Relaxed structures from a DFT study of an adatom of H on the S face on free-standing monolayer MoSSe (Janus 2H)

They can include metastable forms and reference structures, such as a clean host or a free molecule. Learned potentials proposed many of the starting structures, and made any amorphous part.

A slab (HMo36S36Se36, charge +2, net moment 1 μB), relaxed in r2SCAN+rVV10:
109
Lattice="19.4219 0 0 -9.7109 16.8198 0 0 0 19" pbc="T T F"
Se 6.474 1.87 7.248
Se 9.711 1.87 7.248
Se 4.857 4.671 7.248
Se 8.092 4.672 7.247
Se 11.328 4.671 7.248
Se 3.238 7.474 7.25
Se 6.475 7.474 7.248
Se 9.71 7.474 7.248
Se 12.946 7.474 7.25
Se -1.619 15.886 7.25
Se 0.006 1.872 7.262
Se 3.238 1.869 7.257
Se 12.947 1.869 7.257
Se 16.178 1.872 7.262
Se -1.619 4.667 7.258
Se 1.621 4.672 7.252
Se 14.563 4.672 7.252
Se -3.238 7.473 7.253
Se 0.001 7.473 7.252
Se -4.858 10.279 7.253
Se -1.619 10.278 7.254
Se 1.62 10.279 7.253
Se 4.857 10.276 7.253
Se 8.092 10.277 7.257
Se 11.328 10.276 7.252
Se -6.478 13.084 7.258
Se -3.238 13.083 7.252
Se 0.001 13.083 7.253
Se 3.241 13.084 7.258
Se 6.474 13.074 7.262
Se 9.711 13.074 7.262
Se -8.086 15.888 7.262
Se -4.854 15.887 7.252
Se 1.617 15.887 7.252
Se 4.849 15.889 7.262
Se 8.093 15.885 7.329
Mo 6.476 0.003 8.943
Mo 9.709 0.003 8.943
Mo 4.859 2.805 8.944
Mo 8.092 2.804 8.94
Mo 11.326 2.805 8.944
Mo 0.003 5.605 8.946
Mo 3.241 5.606 8.943
Mo 6.475 5.605 8.94
Mo 9.71 5.605 8.941
Mo 12.944 5.606 8.943
Mo 16.182 5.604 8.946
Mo -1.619 8.407 8.945
Mo 1.621 8.408 8.944
Mo 4.857 8.406 8.943
Mo 8.092 8.405 8.944
Mo 11.327 8.406 8.943
Mo 14.564 8.408 8.944
Mo -3.239 11.214 8.945
Mo 0.002 11.214 8.945
Mo 3.24 11.211 8.946
Mo 12.945 11.211 8.946
Mo -4.855 14.019 8.946
Mo -1.619 14.019 8.944
Mo 1.618 14.019 8.946
Mo 0.05 0.029 8.973
Mo 3.246 0 8.952
Mo 12.939 -0.001 8.952
Mo 16.134 0.029 8.972
Mo 1.623 2.81 8.952
Mo 14.562 2.81 8.952
Mo 17.803 2.799 8.954
Mo 6.47 11.205 8.952
Mo 9.715 11.205 8.952
Mo 4.858 14.018 8.954
Mo 8.092 13.958 8.973
Mo 11.326 14.018 8.954
S 8.092 15.885 10.396
S 0.014 1.896 10.485
S 3.247 1.874 10.469
S 6.477 1.871 10.461
S 9.708 1.871 10.461
S 12.938 1.874 10.469
S 16.171 1.895 10.485
S -1.618 4.674 10.466
S 1.625 4.68 10.467
S 4.859 4.673 10.461
S 8.092 4.672 10.458
S 11.325 4.673 10.461
S 14.56 4.68 10.467
S -3.239 7.474 10.462
S 0.002 7.474 10.461
S 3.24 7.473 10.461
S 6.475 7.471 10.461
S 9.71 7.471 10.461
S 12.945 7.473 10.461
S -4.857 10.277 10.461
S -1.619 10.278 10.46
S 1.62 10.277 10.462
S 4.851 10.268 10.467
S 8.092 10.267 10.469
S 11.333 10.268 10.467
S -6.472 13.08 10.466
S -3.237 13.083 10.462
S 0 13.083 10.461
S 3.235 13.08 10.467
S 6.457 13.056 10.485
S 9.727 13.056 10.485
S -8.062 15.883 10.485
S -4.845 15.886 10.467
S -1.619 15.888 10.461
S 1.608 15.886 10.467
S 4.825 15.883 10.485
H 8.091 15.885 11.753

A slab (HMo36S36Se36, charge +1), relaxed in r2SCAN+rVV10:
109
Lattice="19.4219 0 0 -9.7109 16.8198 0 0 0 19" pbc="T T F"
Se 8.094 4.672 7.249
Se 11.33 4.673 7.249
Se 6.475 7.475 7.249
Se 9.711 7.475 7.246
Se 8.093 10.278 7.249
Se 0.002 1.869 7.335
Se 3.246 1.872 7.27
Se 6.477 1.869 7.257
Se 9.712 1.868 7.251
Se 12.947 1.87 7.256
Se 16.178 1.873 7.269
Se -1.625 4.678 7.27
Se 1.626 4.677 7.27
Se 4.858 4.672 7.261
Se 14.565 4.673 7.262
Se -3.24 7.477 7.259
Se 0 7.472 7.265
Se 3.239 7.477 7.257
Se 12.947 7.475 7.25
Se -4.855 10.278 7.253
Se -1.619 10.277 7.256
Se 1.618 10.277 7.255
Se 4.855 10.279 7.251
Se 11.329 10.278 7.25
Se -6.473 13.078 7.258
Se -3.237 13.082 7.256
Se 0 13.082 7.255
Se 3.238 13.083 7.254
Se 6.475 13.079 7.257
Se 9.712 13.079 7.263
Se -8.091 15.875 7.27
Se -4.858 15.885 7.265
Se -1.619 15.885 7.255
Se 1.621 15.885 7.254
Se 4.86 15.887 7.263
Se 8.093 15.878 7.269
Mo 9.712 0 8.945
Mo 12.947 0.002 8.949
Mo 8.096 2.805 8.944
Mo 11.327 2.806 8.944
Mo 6.48 5.609 8.944
Mo 9.711 5.607 8.939
Mo 12.943 5.609 8.946
Mo 4.86 8.411 8.944
Mo 8.094 8.409 8.939
Mo 11.328 8.409 8.94
Mo 14.562 8.411 8.946
Mo -3.238 11.212 8.947
Mo 0 11.212 8.948
Mo 3.238 11.213 8.945
Mo 6.475 11.209 8.944
Mo 9.711 11.207 8.946
Mo 12.947 11.208 8.946
Mo -1.618 14.016 8.947
Mo 1.62 14.017 8.946
Mo 4.856 14.014 8.949
Mo 3.235 0 8.962
Mo 6.477 0.001 8.95
Mo 16.188 0.001 8.96
Mo 1.672 2.833 8.979
Mo 4.867 2.802 8.957
Mo 14.556 2.803 8.957
Mo 17.754 2.834 8.979
Mo -3.242 5.615 8.958
Mo 0.001 5.604 8.962
Mo 3.244 5.616 8.957
Mo -1.621 8.41 8.951
Mo 1.622 8.41 8.95
Mo -8.087 14.006 8.959
Mo -4.856 14.012 8.951
Mo 8.088 14.008 8.958
Mo 9.712 16.761 8.98
S 0 1.871 10.397
S 3.271 1.867 10.493
S 6.489 1.869 10.474
S 9.712 1.87 10.468
S 12.935 1.87 10.474
S 16.154 1.869 10.492
S -1.633 4.701 10.493
S 1.636 4.7 10.493
S 4.87 4.679 10.475
S 8.098 4.675 10.466
S 11.325 4.675 10.467
S 14.553 4.679 10.477
S -3.245 7.486 10.476
S 0.001 7.481 10.476
S 3.246 7.486 10.474
S 6.48 7.477 10.466
S 9.711 7.475 10.463
S 12.942 7.478 10.468
S -4.857 10.277 10.47
S -1.619 10.28 10.472
S 1.62 10.28 10.471
S 4.857 10.277 10.468
S 8.092 10.272 10.467
S 11.328 10.272 10.468
S -6.468 13.068 10.476
S -3.235 13.08 10.472
S 0.001 13.082 10.47
S 3.237 13.081 10.47
S 6.468 13.069 10.473
S 9.711 13.066 10.476
S -8.076 15.857 10.494
S -4.85 15.882 10.476
S -1.615 15.885 10.471
S 1.618 15.885 10.47
S 4.852 15.883 10.474
S 8.075 15.858 10.493
H -0.004 1.874 11.754

A slab (HMo36S36Se36, net moment 1 μB), relaxed in r2SCAN+rVV10:
109
Lattice="19.4219 0 0 -9.7109 16.8198 0 0 0 19" pbc="T T F"
Se 3.258 1.858 7.295
Se 6.484 1.865 7.307
Se 9.716 1.867 7.313
Se 12.952 1.869 7.324
Se 1.62 4.695 7.295
Se 4.86 4.674 7.304
Se 8.099 4.673 7.308
Se 11.336 4.673 7.319
Se 14.572 4.671 7.336
Se -3.236 7.468 7.336
Se -0.005 7.469 7.33
Se 3.239 7.486 7.308
Se 6.478 7.48 7.308
Se 9.716 7.478 7.317
Se 12.952 7.475 7.327
Se -4.856 10.278 7.33
Se -1.621 10.275 7.326
Se 1.615 10.279 7.317
Se 4.857 10.283 7.313
Se 8.097 10.283 7.319
Se 11.332 10.281 7.327
Se -6.479 13.086 7.336
Se -3.241 13.08 7.326
Se -0.002 13.08 7.319
Se 3.237 13.083 7.317
Se 6.477 13.085 7.324
Se 9.713 13.087 7.336
Se -4.863 15.883 7.33
Se -1.619 15.882 7.317
Se 1.62 15.884 7.317
Se 4.858 15.886 7.327
Se -0.005 1.865 7.396
Se 16.193 1.872 7.353
Se -1.619 4.656 7.358
Se -8.106 15.892 7.358
Se 8.099 15.89 7.353
Mo 3.238 0.004 9.027
Mo 6.478 0.001 9.007
Mo 9.711 -0.001 9.006
Mo 1.675 2.836 8.962
Mo 4.869 2.802 8.993
Mo 8.097 2.804 9
Mo 11.327 2.803 9.009
Mo 14.555 2.803 9.028
Mo -3.238 5.606 9.035
Mo 0.005 5.605 9.028
Mo 3.243 5.618 8.994
Mo 6.479 5.609 8.996
Mo 9.712 5.607 9.005
Mo 12.947 5.607 9.019
Mo -4.856 8.41 9.021
Mo -1.617 8.411 9.021
Mo 1.622 8.412 9.008
Mo 4.858 8.413 9
Mo 8.094 8.41 9.005
Mo 11.33 8.41 9.014
Mo -6.474 11.212 9.021
Mo -3.236 11.213 9.018
Mo 0 11.213 9.011
Mo 3.237 11.213 9.006
Mo 6.473 11.211 9.009
Mo 9.711 11.212 9.018
Mo -8.093 14.015 9.035
Mo -4.853 14.016 9.021
Mo -1.618 14.016 9.011
Mo 1.617 14.015 9.008
Mo 4.852 14.014 9.013
Mo 8.087 14.007 9.028
Mo 3.233 16.817 9.013
Mo 6.463 16.813 9.032
Mo 17.783 2.796 9.076
Mo 9.695 16.804 9.075
S 3.249 1.885 10.525
S 6.48 1.873 10.525
S 9.708 1.868 10.528
S 12.932 1.864 10.54
S 1.639 4.674 10.526
S 4.861 4.675 10.513
S 8.091 4.673 10.523
S 11.323 4.671 10.533
S -3.237 7.482 10.548
S 0.009 7.481 10.54
S 3.244 7.478 10.525
S 6.474 7.473 10.523
S 9.708 7.473 10.53
S 12.944 7.476 10.541
S -4.854 10.279 10.543
S -1.615 10.282 10.54
S 1.621 10.279 10.531
S 4.854 10.275 10.528
S 8.089 10.273 10.533
S 11.328 10.275 10.541
S -6.468 13.078 10.547
S -3.232 13.083 10.54
S 0.001 13.082 10.533
S 3.232 13.078 10.532
S 6.462 13.07 10.539
S -4.846 15.889 10.54
S -1.617 15.887 10.531
S 1.613 15.883 10.532
S 4.839 15.875 10.544
S 16.146 1.86 10.563
S -1.615 4.691 10.564
S 14.556 4.674 10.551
S 9.707 13.071 10.551
S -8.074 15.878 10.563
S 8.066 15.856 10.563
S -0.121 1.798 10.724
H 18.455 1.305 11.705

A slab (HMo36S36Se36, net moment 1 μB), relaxed in r2SCAN+rVV10:
109
Lattice="19.4219 0 0 -9.7109 16.8198 0 0 0 19" pbc="T T F"
Se 3.277 1.858 7.27
Se 6.49 1.864 7.277
Se 9.711 1.864 7.272
Se 12.931 1.864 7.277
Se 16.145 1.859 7.27
Se -1.625 4.683 7.3
Se 1.625 4.683 7.3
Se 4.864 4.669 7.289
Se 8.095 4.672 7.277
Se 11.326 4.672 7.277
Se 14.558 4.67 7.288
Se -3.242 7.473 7.285
Se 0 7.475 7.285
Se 3.242 7.472 7.285
Se 6.476 7.475 7.279
Se 9.711 7.477 7.277
Se 12.945 7.475 7.279
Se -4.858 10.278 7.278
Se -1.62 10.276 7.278
Se 1.62 10.276 7.278
Se 4.858 10.278 7.278
Se 8.094 10.28 7.278
Se 11.328 10.28 7.278
Se -6.475 13.081 7.281
Se -3.237 13.078 7.275
Se 0 13.077 7.274
Se 3.237 13.078 7.275
Se 6.475 13.082 7.281
Se 9.711 13.085 7.289
Se -8.091 15.887 7.292
Se -4.852 15.88 7.286
Se -1.616 15.879 7.273
Se 1.616 15.879 7.273
Se 4.852 15.881 7.286
Se 8.092 15.888 7.292
Se 0 1.911 7.392
Mo 3.248 0 8.981
Mo 16.174 0.001 8.982
Mo 1.764 2.822 9.008
Mo 4.884 2.786 8.978
Mo 8.103 2.799 8.968
Mo 11.318 2.799 8.968
Mo 14.538 2.787 8.978
Mo 17.657 2.823 9.008
Mo 0 5.626 8.988
Mo 3.252 5.613 8.985
Mo 6.482 5.607 8.972
Mo 9.711 5.607 8.967
Mo 12.939 5.607 8.972
Mo 16.169 5.614 8.984
Mo -1.618 8.414 8.973
Mo 1.617 8.414 8.973
Mo 4.862 8.413 8.97
Mo 8.093 8.411 8.969
Mo 11.328 8.412 8.969
Mo 14.56 8.413 8.97
Mo -3.238 11.213 8.967
Mo 0 11.213 8.966
Mo 3.237 11.213 8.967
Mo 6.476 11.212 8.97
Mo 9.711 11.211 8.972
Mo 12.946 11.212 8.97
Mo -8.085 14.015 8.98
Mo -4.85 14.009 8.971
Mo -1.618 14.012 8.965
Mo 1.618 14.012 8.965
Mo 4.85 14.009 8.97
Mo 8.086 14.015 8.98
Mo -3.225 16.815 8.969
Mo 0 16.814 8.964
Mo 3.225 16.815 8.969
Mo 9.712 16.766 8.996
S 0 1.911 10.376
S 3.311 1.847 10.538
S 16.11 1.847 10.538
S 6.503 1.859 10.497
S 9.711 1.86 10.491
S 12.919 1.86 10.497
S -1.638 4.704 10.512
S 1.637 4.703 10.511
S 4.877 4.668 10.496
S 8.099 4.67 10.491
S 11.322 4.67 10.491
S 14.545 4.669 10.496
S -3.245 7.488 10.496
S 0 7.491 10.501
S 3.245 7.488 10.496
S 6.479 7.477 10.492
S 9.711 7.476 10.49
S 12.943 7.477 10.492
S -4.857 10.28 10.491
S -1.619 10.283 10.492
S 1.619 10.283 10.492
S 4.856 10.28 10.491
S 8.093 10.277 10.493
S 11.329 10.277 10.493
S -6.467 13.075 10.496
S -3.232 13.078 10.491
S 0 13.08 10.488
S 3.232 13.078 10.491
S 6.467 13.075 10.496
S 9.711 13.076 10.497
S -8.076 15.871 10.511
S -4.841 15.875 10.493
S -1.612 15.878 10.49
S 1.612 15.878 10.49
S 4.841 15.875 10.493
S 8.076 15.871 10.511
H 0.002 1.849 11.73

A slab (HMo36S36Se36, charge +1), relaxed in HSE06:
109
Lattice="19.289 0 0 -9.6445 16.7047 0 0 0 19" pbc="T T F"
Se 0 1.856 7.345
Se 3.223 1.86 7.278
Se 6.433 1.858 7.264
Se 9.645 1.857 7.259
Se 12.856 1.858 7.264
Se 16.066 1.86 7.277
Se -1.614 4.646 7.277
Se 1.615 4.645 7.278
Se 4.825 4.642 7.271
Se 8.038 4.642 7.259
Se 11.252 4.642 7.259
Se 14.465 4.641 7.271
Se -3.218 7.427 7.264
Se 0 7.421 7.27
Se 3.219 7.426 7.264
Se 6.432 7.424 7.259
Se 9.645 7.424 7.258
Se 12.858 7.424 7.259
Se -4.823 10.208 7.259
Se -1.607 10.207 7.259
Se 1.608 10.207 7.259
Se 4.823 10.208 7.259
Se 8.038 10.207 7.259
Se 11.251 10.207 7.259
Se -6.429 12.989 7.264
Se -3.216 12.993 7.259
Se 0 12.993 7.258
Se 3.216 12.993 7.259
Se 6.43 12.989 7.264
Se 9.645 12.99 7.271
Se -8.036 15.768 7.278
Se -4.825 15.778 7.27
Se -1.608 15.778 7.26
Se 1.608 15.778 7.259
Se 4.826 15.778 7.27
Se 8.037 15.768 7.278
Mo 6.433 0.002 8.947
Mo 9.645 0.001 8.942
Mo 12.857 0.002 8.947
Mo 8.041 2.787 8.944
Mo 11.249 2.786 8.944
Mo 6.435 5.571 8.947
Mo 9.645 5.569 8.942
Mo 12.855 5.571 8.947
Mo -1.61 8.354 8.947
Mo 1.611 8.354 8.947
Mo 4.826 8.354 8.944
Mo 8.038 8.352 8.942
Mo 11.251 8.352 8.942
Mo 14.463 8.354 8.944
Mo -3.215 11.136 8.942
Mo 0 11.136 8.942
Mo 3.216 11.136 8.942
Mo 6.43 11.133 8.944
Mo 9.645 11.131 8.947
Mo 12.859 11.132 8.944
Mo -4.822 13.917 8.947
Mo -1.608 13.921 8.942
Mo 1.608 13.921 8.942
Mo 4.822 13.917 8.947
Mo 3.214 0.001 8.96
Mo 16.076 0.001 8.96
Mo 1.659 2.814 8.98
Mo 4.834 2.783 8.957
Mo 14.456 2.783 8.957
Mo 17.631 2.814 8.979
Mo -3.219 5.579 8.957
Mo 0.001 5.567 8.96
Mo 3.22 5.579 8.957
Mo -8.03 13.911 8.957
Mo 8.031 13.912 8.957
Mo 9.645 16.646 8.98
S 0 1.857 10.39
S 3.25 1.854 10.485
S 6.445 1.856 10.466
S 9.645 1.856 10.46
S 12.845 1.856 10.466
S 16.04 1.854 10.484
S 4.836 4.648 10.469
S 8.042 4.643 10.461
S 11.248 4.643 10.461
S 14.454 4.648 10.468
S -1.623 4.672 10.484
S 1.624 4.672 10.485
S -3.222 7.438 10.466
S 0 7.433 10.465
S 3.222 7.438 10.466
S 6.434 7.428 10.461
S 9.645 7.424 10.459
S 12.855 7.427 10.461
S -4.822 10.208 10.46
S -1.607 10.212 10.46
S 1.608 10.212 10.46
S 4.822 10.209 10.46
S 8.037 10.203 10.461
S 11.253 10.203 10.461
S -6.421 12.98 10.466
S -3.212 12.991 10.46
S 0 12.993 10.457
S 3.212 12.991 10.46
S 6.422 12.98 10.466
S 9.645 12.978 10.469
S -8.018 15.747 10.485
S 8.018 15.747 10.485
S -4.815 15.772 10.465
S -1.604 15.775 10.46
S 1.605 15.775 10.46
S 4.815 15.773 10.465
H -0.001 1.858 11.742

A slab (HMo36S36Se36, net moment 1 μB), relaxed in HSE06:
109
Lattice="19.289 0 0 -9.6445 16.7047 0 0 0 19" pbc="T T F"
Se 3.24 1.84 7.302
Se 6.442 1.85 7.316
Se 9.65 1.854 7.323
Se 12.863 1.857 7.335
Se 4.826 4.642 7.313
Se 8.043 4.641 7.318
Se 11.258 4.641 7.33
Se 14.472 4.64 7.348
Se 1.606 4.669 7.302
Se -3.215 7.418 7.348
Se -0.007 7.419 7.342
Se 3.216 7.437 7.317
Se 6.433 7.429 7.317
Se 9.649 7.427 7.327
Se 12.863 7.424 7.338
Se -4.823 10.207 7.341
Se -1.611 10.205 7.337
Se 1.603 10.209 7.327
Se 4.823 10.214 7.322
Se 8.041 10.213 7.329
Se 11.254 10.211 7.338
Se -6.435 12.995 7.347
Se -3.219 12.99 7.337
Se -0.003 12.991 7.33
Se 3.214 12.993 7.327
Se 6.432 12.995 7.335
Se 9.647 12.997 7.347
Se -4.83 15.773 7.341
Se -1.608 15.772 7.327
Se 1.608 15.775 7.327
Se 4.825 15.778 7.338
Se -0.005 1.853 7.411
Se 16.083 1.86 7.366
Se -1.61 4.623 7.373
Se -8.053 15.783 7.372
Se 8.045 15.782 7.366
Mo 3.216 0 9.031
Mo 6.434 0.001 9.009
Mo 9.644 -0.001 9.008
Mo 1.67 2.82 8.958
Mo 4.837 2.781 8.993
Mo 8.042 2.784 9.001
Mo 11.249 2.783 9.011
Mo 14.455 2.784 9.031
Mo 0.001 5.568 9.032
Mo 3.219 5.582 8.993
Mo 6.434 5.57 8.996
Mo 9.645 5.568 9.006
Mo 12.857 5.569 9.021
Mo 16.071 5.569 9.039
Mo -4.824 8.352 9.024
Mo -1.608 8.355 9.025
Mo 1.61 8.355 9.01
Mo 4.825 8.356 9.001
Mo 8.037 8.352 9.006
Mo 11.251 8.352 9.016
Mo -6.43 11.135 9.024
Mo -3.214 11.136 9.021
Mo 0 11.137 9.014
Mo 3.214 11.136 9.007
Mo 6.428 11.134 9.011
Mo 9.644 11.134 9.021
Mo -4.82 13.919 9.024
Mo -1.607 13.92 9.014
Mo 1.606 13.919 9.01
Mo 4.818 13.918 9.015
Mo 8.031 13.91 9.031
Mo 11.251 13.918 9.039
Mo 3.21 16.702 9.015
Mo 6.417 16.697 9.036
Mo 17.659 2.779 9.083
Mo 9.629 16.687 9.082
S 3.229 1.872 10.518
S 6.436 1.861 10.519
S 9.641 1.855 10.523
S 12.842 1.851 10.535
S 1.629 4.644 10.519
S 4.826 4.642 10.505
S 8.035 4.64 10.517
S 11.244 4.639 10.528
S 14.454 4.642 10.547
S -3.217 7.432 10.545
S 0.008 7.432 10.536
S 3.222 7.427 10.519
S 6.429 7.422 10.517
S 9.64 7.421 10.525
S 12.854 7.425 10.536
S -4.822 10.209 10.539
S -1.604 10.212 10.536
S 1.61 10.209 10.526
S 4.82 10.205 10.522
S 8.032 10.202 10.528
S 11.25 10.204 10.536
S -6.423 12.987 10.544
S -3.21 12.993 10.536
S 0.001 12.993 10.528
S 3.21 12.988 10.527
S 6.417 12.979 10.534
S 9.64 12.98 10.547
S -4.811 15.779 10.536
S -1.605 15.778 10.526
S 1.601 15.774 10.527
S 4.805 15.766 10.54
S 16.031 1.846 10.56
S -1.605 4.663 10.561
S 8.008 15.744 10.559
S -8.016 15.767 10.56
S -0.133 1.779 10.735
H 18.307 1.286 11.698

A slab (HMo36S36Se36, net moment 1 μB), relaxed in HSE06:
109
Lattice="19.289 0 0 -9.6445 16.7047 0 0 0 19" pbc="T T F"
Se 3.262 1.846 7.279
Se 16.028 1.845 7.279
Se 6.449 1.851 7.286
Se 9.644 1.851 7.279
Se 12.84 1.851 7.285
Se 4.831 4.638 7.3
Se 8.04 4.641 7.285
Se 11.249 4.641 7.284
Se 14.459 4.637 7.299
Se -1.613 4.653 7.317
Se 1.613 4.652 7.318
Se -3.22 7.422 7.295
Se 0 7.425 7.296
Se 3.22 7.421 7.296
Se 6.432 7.425 7.288
Se 9.645 7.428 7.285
Se 12.857 7.425 7.288
Se -4.825 10.209 7.287
Se -1.609 10.205 7.286
Se 1.609 10.205 7.286
Se 4.825 10.209 7.287
Se 8.04 10.213 7.288
Se 11.25 10.213 7.288
Se -6.431 12.995 7.292
Se -3.215 12.989 7.283
Se 0 12.987 7.281
Se 3.215 12.989 7.283
Se 6.432 12.995 7.292
Se 9.645 13.002 7.302
Se -8.038 15.785 7.308
Se -4.819 15.772 7.297
Se -1.605 15.77 7.28
Se 1.605 15.769 7.28
Se 4.82 15.772 7.297
Se 8.038 15.785 7.308
Se 0 1.909 7.414
Mo 3.229 0.001 8.988
Mo 16.061 0.001 8.987
Mo 1.772 2.798 9.018
Mo 4.859 2.767 8.982
Mo 8.05 2.78 8.967
Mo 11.24 2.78 8.966
Mo 14.431 2.766 8.981
Mo 17.518 2.799 9.017
Mo 0 5.597 8.996
Mo 3.233 5.578 8.989
Mo 6.441 5.57 8.973
Mo 9.645 5.57 8.967
Mo 12.849 5.57 8.972
Mo 16.057 5.578 8.988
Mo -1.608 8.359 8.975
Mo 1.609 8.358 8.975
Mo 4.829 8.357 8.972
Mo 8.039 8.356 8.969
Mo 11.25 8.356 8.969
Mo 14.461 8.357 8.971
Mo -6.431 11.138 8.971
Mo -3.215 11.137 8.968
Mo 0 11.136 8.966
Mo 3.215 11.137 8.968
Mo 6.431 11.138 8.971
Mo 9.645 11.138 8.974
Mo -8.028 13.923 8.985
Mo -4.816 13.913 8.973
Mo -1.605 13.916 8.964
Mo 1.606 13.916 8.964
Mo 4.817 13.913 8.972
Mo 8.028 13.923 8.985
Mo -3.2 16.7 8.97
Mo 0 16.698 8.963
Mo 3.201 16.7 8.969
Mo 9.645 16.656 9.006
S 0 1.912 10.373
S 3.306 1.831 10.544
S 6.466 1.846 10.492
S 9.645 1.847 10.484
S 12.824 1.845 10.491
S 15.984 1.832 10.542
S 4.847 4.638 10.492
S 8.046 4.639 10.484
S 11.244 4.639 10.484
S 14.442 4.638 10.491
S -1.629 4.678 10.51
S 1.629 4.677 10.51
S -3.224 7.439 10.492
S 0 7.448 10.501
S 3.225 7.439 10.493
S 6.436 7.428 10.486
S 9.645 7.426 10.483
S 12.854 7.427 10.486
S -4.823 10.212 10.485
S -1.608 10.215 10.486
S 1.608 10.215 10.486
S 4.823 10.212 10.486
S 8.038 10.209 10.488
S 11.252 10.208 10.487
S -6.421 12.986 10.492
S -3.208 12.989 10.485
S 0 12.99 10.481
S 3.208 12.989 10.485
S 6.421 12.986 10.492
S 9.645 12.989 10.494
S -8.018 15.764 10.511
S -4.803 15.765 10.489
S -1.599 15.768 10.483
S 1.599 15.768 10.483
S 4.803 15.766 10.488
S 8.018 15.764 10.511
H -0.002 1.849 11.721

A slab (HMo36S36Se36, charge -1), relaxed in r2SCAN+rVV10:
109
Lattice="19.4219 0 0 -9.7109 16.8198 0 0 0 19" pbc="T T F"
Se 3.264 1.858 7.285
Se 6.487 1.863 7.321
Se 9.717 1.866 7.338
Se 12.954 1.866 7.35
Se 1.623 4.701 7.285
Se 4.864 4.676 7.313
Se 8.101 4.673 7.33
Se 11.339 4.671 7.347
Se -0.006 7.47 7.343
Se 3.239 7.488 7.322
Se 6.479 7.482 7.33
Se 9.717 7.478 7.343
Se 1.614 10.281 7.338
Se 4.856 10.284 7.337
Se 8.097 10.286 7.347
Se -3.241 13.08 7.35
Se -0.003 13.08 7.343
Se 3.236 13.083 7.343
Se 6.475 13.087 7.349
Se -4.863 15.882 7.342
Se -1.618 15.88 7.338
Se 1.619 15.883 7.343
Se -0.026 1.853 7.381
Se 16.204 1.87 7.389
Se -1.614 4.646 7.376
Se 14.578 4.666 7.362
Se -3.231 7.459 7.363
Se 12.955 7.474 7.354
Se -4.856 10.278 7.357
Se -1.622 10.275 7.35
Se 11.332 10.284 7.354
Se -6.484 13.094 7.362
Se 9.712 13.094 7.362
Se -8.113 15.901 7.376
Se 4.858 15.886 7.353
Se 8.104 15.9 7.389
Mo 1.656 2.825 8.914
Mo 3.245 0.024 9.028
Mo 6.476 0 9.023
Mo 4.863 2.801 8.996
Mo 8.094 2.802 9.02
Mo 11.327 2.799 9.035
Mo 0.026 5.601 9.028
Mo 3.239 5.613 8.996
Mo 6.478 5.608 9.012
Mo 9.713 5.605 9.029
Mo 12.951 5.604 9.044
Mo -4.852 8.408 9.046
Mo -1.613 8.41 9.042
Mo 1.62 8.411 9.023
Mo 4.855 8.411 9.02
Mo 8.093 8.411 9.029
Mo 11.331 8.41 9.039
Mo -6.473 11.216 9.046
Mo -3.235 11.214 9.043
Mo 0 11.213 9.034
Mo 3.234 11.212 9.029
Mo 6.469 11.212 9.034
Mo 9.711 11.216 9.044
Mo -4.852 14.021 9.042
Mo -1.619 14.016 9.034
Mo 1.615 14.014 9.033
Mo 4.849 14.013 9.04
Mo -0.002 16.817 9.029
Mo 3.231 16.815 9.04
Mo 19.397 0.026 9.118
Mo 14.552 2.8 9.053
Mo 17.815 2.767 9.118
Mo 16.187 5.596 9.06
Mo 8.083 14.005 9.053
Mo 11.322 14.023 9.059
Mo 6.455 16.808 9.064
S 3.212 1.903 10.521
S 6.467 1.872 10.538
S 1.636 4.633 10.521
S 4.853 4.67 10.518
S 8.087 4.671 10.543
S 3.237 7.467 10.539
S 6.47 7.47 10.543
S 9.702 1.867 10.551
S 12.93 1.861 10.568
S 16.148 1.853 10.592
S -1.593 4.686 10.577
S 11.324 4.669 10.557
S 14.561 4.668 10.577
S -3.23 7.475 10.569
S 0.016 7.468 10.552
S 9.707 7.473 10.554
S 12.948 7.475 10.565
S -4.852 10.28 10.567
S -1.613 10.28 10.564
S 1.619 10.274 10.552
S 4.85 10.272 10.551
S 8.087 10.275 10.557
S 11.33 10.278 10.565
S -6.47 13.087 10.569
S -3.233 13.085 10.564
S -0.001 13.081 10.557
S 3.229 13.075 10.557
S 6.459 13.069 10.568
S 9.706 13.078 10.576
S -8.067 15.899 10.576
S -4.853 15.901 10.551
S -1.622 15.888 10.552
S 1.609 15.881 10.557
S 4.833 15.872 10.574
S 8.061 15.86 10.591
S -0.19 1.758 10.851
H 18.27 1.201 11.715
